Relaxed crystal structures

AuSbI4 (C2/m), relaxed in r2SCAN:
{"group": "C2/m", "cell": {"a": 14.48, "b": 4.328, "c": 8.122, "beta": 100.76}, "sites": [["Au", "2a", 0, 0, 0], ["Sb", "2c", 0, 0, 0.5], ["I", "4i", 0.1362, 0, 0.8375], ["I", "4i", 0.3802, 0, 0.6224]]}

AuAsI4 (C2), relaxed in r2SCAN:
{"group": "C2", "cell": {"a": 13.988, "b": 4.37, "c": 8.085, "beta": 101.97}, "sites": [["Au", "2a", 0, 0, 0], ["As", "2b", 0, 0.0843, 0.5], ["I", "4c", 0.1177, 0.464, 0.3878], ["I", "4c", 0.1349, 0.014, 0.8281]]}

AuSbI2Br2 (C2), relaxed in r2SCAN:
{"group": "C2", "cell": {"a": 13.596, "b": 4.374, "c": 8.189, "beta": 99.42}, "sites": [["Au", "2a", 0, 0, 0], ["Sb", "2b", 0, 0.042, 0.5], ["Br", "4c", 0.1169, 0.4289, 0.387], ["I", "4c", 0.1427, 0.0106, 0.8308]]}

AuSbBr4 (C2), relaxed in r2SCAN:
{"group": "C2", "cell": {"a": 13.137, "b": 4.265, "c": 7.777, "beta": 101.24}, "sites": [["Au", "2a", 0, 0, 0], ["Sb", "2b", 0, 0.0304, 0.5], ["Br", "4c", 0.1231, 0.4301, 0.3899], ["Br", "4c", 0.1366, 0.0117, 0.8331]]}

AuSbI3Br (P1), relaxed in r2SCAN:
{"group": "P1", "cell": {"a": 4.344, "b": 8.161, "c": 7.347, "alpha": 99.98, "beta": 73.68, "gamma": 89.66}, "sites": [["Au", "1a", 0, 0, 0], ["Sb", "1a", 0.0397, 0.4984, 0.0012], ["I", "1a", 0.8739, 0.8367, 0.2785], ["I", "1a", 0.1435, 0.165, 0.7233], ["Br", "1a", 0.3489, 0.3885, 0.2236], ["I", "1a", 0.584, 0.6202, 0.7507]]}

AuSbI3Br (P21), relaxed in r2SCAN:
{"group": "P2_1", "cell": {"a": 14.07, "b": 4.346, "c": 8.138, "beta": 99.92}, "sites": [["Au", "2a", 0.2591, 0, -0.0051], ["Sb", "2a", 0.2573, 0.0417, 0.4968], ["I", "2a", 0.398, 0.0128, 0.8278], ["I", "2a", 0.1195, 0.006, 0.1604], ["Br", "2a", 0.3675, 0.4566, 0.3836], ["I", "2a", 0.1319, 0.4682, 0.6218]]}

BiAuI2Br2 (C2/m), relaxed in r2SCAN:
{"group": "C2/m", "cell": {"a": 13.904, "b": 4.227, "c": 8.114, "beta": 98.59}, "sites": [["Bi", "2a", 0, 0, 0], ["Au", "2c", 0, 0, 0.5], ["I", "4i", 0.1428, 0, 0.3331], ["Br", "4i", 0.3848, 0, 0.1202]]}

NaAuSb2I8 (C2/m), relaxed in r2SCAN:
{"group": "C2/m", "cell": {"a": 14.505, "b": 4.364, "c": 15.983, "beta": 100.29}, "sites": [["Na", "2a", 0, 0, 0], ["Au", "2d", 0, 0.5, 0.5], ["Sb", "4i", 0.4994, 0, 0.7544], ["I", "4i", 0.1174, 0, 0.6931], ["I", "4i", 0.1269, 0, 0.1876], ["I", "4i", 0.3624, 0, 0.5813], ["I", "4i", 0.3777, 0, 0.0747]]}

NaAuAs2I8 (C2), relaxed in r2SCAN:
{"group": "C2", "cell": {"a": 13.945, "b": 4.439, "c": 15.787, "beta": 100.51}, "sites": [["Au", "2a", 0, 0, 0], ["Na", "2b", 0, 0.5339, 0.5], ["As", "4c", -0.0028, 0.0901, 0.2564], ["I", "4c", 0.8625, 0.0135, 0.088], ["I", "4c", 0.1215, 0.0352, 0.4209], ["I", "4c", 0.1115, 0.4693, 0.1964], ["I", "4c", 0.8699, 0.4549, 0.31]]}

LiAuAs2I8 (C2), relaxed in r2SCAN:
{"group": "C2", "cell": {"a": 14.01, "b": 4.294, "c": 15.388, "beta": 99.82}, "sites": [["Au", "2a", 0, 0, 0], ["Li", "2b", 0, 0.5081, 0.5], ["As", "4c", -0.0035, 0.071, 0.263], ["I", "4c", 0.8628, 0.0121, 0.0912], ["I", "4c", 0.116, 0.0135, 0.4312], ["I", "4c", 0.1123, 0.4698, 0.202], ["I", "4c", 0.8726, 0.4623, 0.3215]]}

LiAuAs2I8 (P1), relaxed in r2SCAN:
{"group": "P1", "cell": {"a": 8.721, "b": 7.376, "c": 7.435, "alpha": 96.99, "beta": 85.49, "gamma": 89.78}, "sites": [["Au", "1a", 0.125, 0.25, 0.5], ["Li", "1a", 0.7327, 0.5276, -0.0229], ["As", "1a", 0.289, 0.5373, 0.0088], ["As", "1a", 0.9664, 0.9912, 0.9868], ["I", "1a", 0.4794, 0.3949, 0.2139], ["I", "1a", 0.7762, 0.1448, 0.7844], ["I", "1a", 0.4998, 0.6369, 0.764], ["I", "1a", 0.7518, 0.8715, 0.2184], ["I", "1a", 0.2422, 0.8565, 0.2196], ["I", "1a", 0.0017, 0.6638, 0.7673], ["I", "1a", 0.9858, 0.3623, 0.2395], ["I", "1a", 0.2676, 0.1389, 0.7564]]}

LiAuAs2I8 (P2), relaxed in r2SCAN:
{"group": "P2", "cell": {"a": 7.355, "b": 8.439, "c": 7.365, "beta": 98.57}, "sites": [["Li", "1a", 0, 0, 0], ["Au", "1d", 0.5, 0.0064, 0.5], ["As", "1a", 0, 0.5305, 0], ["As", "1c", 0.5, 0.2666, 0], ["I", "2e", 0.176, 0.7465, 0.2344], ["I", "2e", 0.2106, 0.2546, 0.2236], ["I", "2e", 0.295, 0.4963, 0.778], ["I", "2e", 0.3112, 0.0054, 0.7688]]}

LiAuAs2I8 (P-1), relaxed in r2SCAN:
{"group": "P-1", "cell": {"a": 4.317, "b": 15.344, "c": 7.348, "alpha": 97.79, "beta": 73.35, "gamma": 87.74}, "sites": [["Au", "1a", 0, 0, 0], ["Li", "1e", 0.5, 0.5, 0], ["As", "2i", 0.1132, 0.2632, 0.9987], ["I", "2i", 0.2278, 0.0926, 0.7336], ["I", "2i", 0.9154, 0.4307, 0.2328], ["I", "2i", 0.3994, 0.201, 0.2307], ["I", "2i", 0.6083, 0.3237, 0.7507]]}
